Relaxed surfaces of GeTi2O6 (Pnnm)

Miller indices refer to the conventional cell with roughly a = 13.6 Å, b = 4.5 Å, c = 2.9 Å. A slab's termination, or an adsorbate's site, needn't be the most stable one. Unless it was free, the lattice is the bulk crystal's, which may come from another functional.

A (310) slab (8 Ge, 48 O and 16 Ti atoms), relaxed in r2SCAN:
72
Lattice="2.9204 0 0 0 19.2917 0 0 0 27.0036" pbc="T T F"
O 0 0.022 7.318
O 0 6.447 7.311
O 0 12.857 7.374
Ge 1.46 0.01 8.36
Ti 1.46 6.424 8.386
Ti 1.46 12.88 8.45
O 1.46 4.388 8.495
O 1.46 8.469 8.516
O 1.46 10.82 8.508
O 1.46 14.937 8.471
O 1.46 17.375 8.549
O 1.46 1.948 8.565
Ge 0 9.652 8.838
Ti 0 3.183 8.873
Ti 0 16.126 8.853
O 0 0.01 9.812
O 0 6.422 9.856
O 0 12.894 9.892
O 0 9.662 10.61
O 0 3.222 10.685
O 0 16.065 10.665
Ti 0 0.034 11.642
Ti 0 6.406 11.698
Ge 0 12.865 11.7
O 1.46 1.324 11.837
O 1.46 18.048 11.84
O 1.46 5.098 11.869
O 1.46 7.668 11.865
O 1.46 11.66 11.854
O 1.46 14.112 11.868
Ge 1.46 3.223 12.036
Ti 1.46 9.65 11.99
Ti 1.46 16.072 12.045
O 0 9.67 13.148
O 0 3.201 13.156
O 0 16.073 13.236
O 0 6.453 13.848
O 0 12.873 13.768
O 0 19.276 13.856
Ti 1.46 0.004 15.014
Ge 1.46 6.431 14.968
Ti 1.46 12.874 14.959
O 1.46 1.986 15.138
O 1.46 4.557 15.134
O 1.46 14.834 15.136
O 1.46 17.286 15.15
O 1.46 8.33 15.167
O 1.46 10.898 15.163
Ti 0 3.248 15.305
Ge 0 16.081 15.303
Ti 0 9.62 15.362
O 0 6.432 16.319
O 0 12.881 16.338
O 0 19.284 16.394
O 0 3.232 17.148
O 0 16.052 17.112
O 0 9.645 17.192
Ti 0 6.471 18.13
Ge 0 0.002 18.165
Ti 0 12.82 18.151
O 1.46 7.706 18.439
O 1.46 1.185 18.488
O 1.46 5.266 18.509
O 1.46 11.571 18.455
O 1.46 14.009 18.533
O 1.46 18.126 18.496
Ti 1.46 3.231 18.617
Ge 1.46 9.644 18.644
Ti 1.46 16.066 18.554
O 0 16.089 19.63
O 0 3.208 19.692
O 0 9.633 19.685

A (100) slab (2 Ge, 12 O and 4 Ti atoms), relaxed in r2SCAN:
18
Lattice="2.9204 0 0 0 4.5451 0 0 0 27.7931" pbc="T T F"
O 0 1.671 7.303
Ti 1.46 2.161 8.293
O 0 3.312 9.092
O 1.46 0.888 9.653
Ge 0 4.488 10.485
O 1.46 3.623 11.341
O 0 1.273 11.83
Ti 1.46 2.23 12.718
O 0 3.077 13.615
O 1.46 0.804 14.178
Ti 0 4.503 15.075
O 1.46 3.546 15.963
O 0 1.351 16.452
Ge 1.46 2.215 17.308
O 0 3.161 18.14
O 1.46 1.039 18.701
Ti 0 4.433 19.5
O 1.46 3.944 20.49

A (110) slab (6 Ge, 36 O and 12 Ti atoms), relaxed in r2SCAN:
54
Lattice="2.9204 0 0 0 14.3842 0 0 0 30.2733" pbc="T T F"
O 1.46 7.608 7.154
Ti 0 8.375 7.96
O 0 12.027 8.2
O 1.46 9.674 8.419
Ti 1.46 11.482 9.131
O 0 7.462 9.661
O 1.46 13.354 10.131
O 0 10.946 10.52
Ge 1.46 7.292 10.931
Ge 0 14.266 10.904
O 1.46 1.072 11.176
O 0 3.381 11.237
O 1.46 8.882 11.651
O 0 6.495 11.791
Ti 1.46 2.851 12.192
Ti 0 10.177 12.19
O 0 13.52 12.537
O 1.46 11.19 12.823
O 1.46 4.646 13.179
O 0 2.179 13.454
Ti 0 5.739 13.714
Ti 1.46 13.001 13.754
O 0 9.211 14.055
O 1.46 6.934 14.19
O 1.46 0.289 14.616
O 0 12.368 14.792
Ge 0 1.436 15.137
Ge 1.46 8.628 15.137
O 0 4.888 15.482
O 1.46 2.584 15.658
O 1.46 10.322 16.084
O 0 8.045 16.218
Ti 1.46 4.256 16.519
Ti 0 11.517 16.559
O 0 0.694 16.819
O 1.46 12.611 17.095
O 1.46 6.067 17.45
O 0 3.737 17.736
Ti 1.46 0.021 18.082
Ti 0 7.08 18.084
O 0 10.761 18.482
O 1.46 8.374 18.622
O 0 13.876 19.036
O 1.46 1.8 19.097
Ge 1.46 9.964 19.342
Ge 0 2.991 19.37
O 0 6.311 19.753
O 1.46 3.903 20.142
O 0 9.795 20.612
Ti 1.46 5.774 21.142
O 1.46 7.583 21.854
O 0 5.229 22.074
Ti 0 8.881 22.314
O 1.46 9.649 23.119
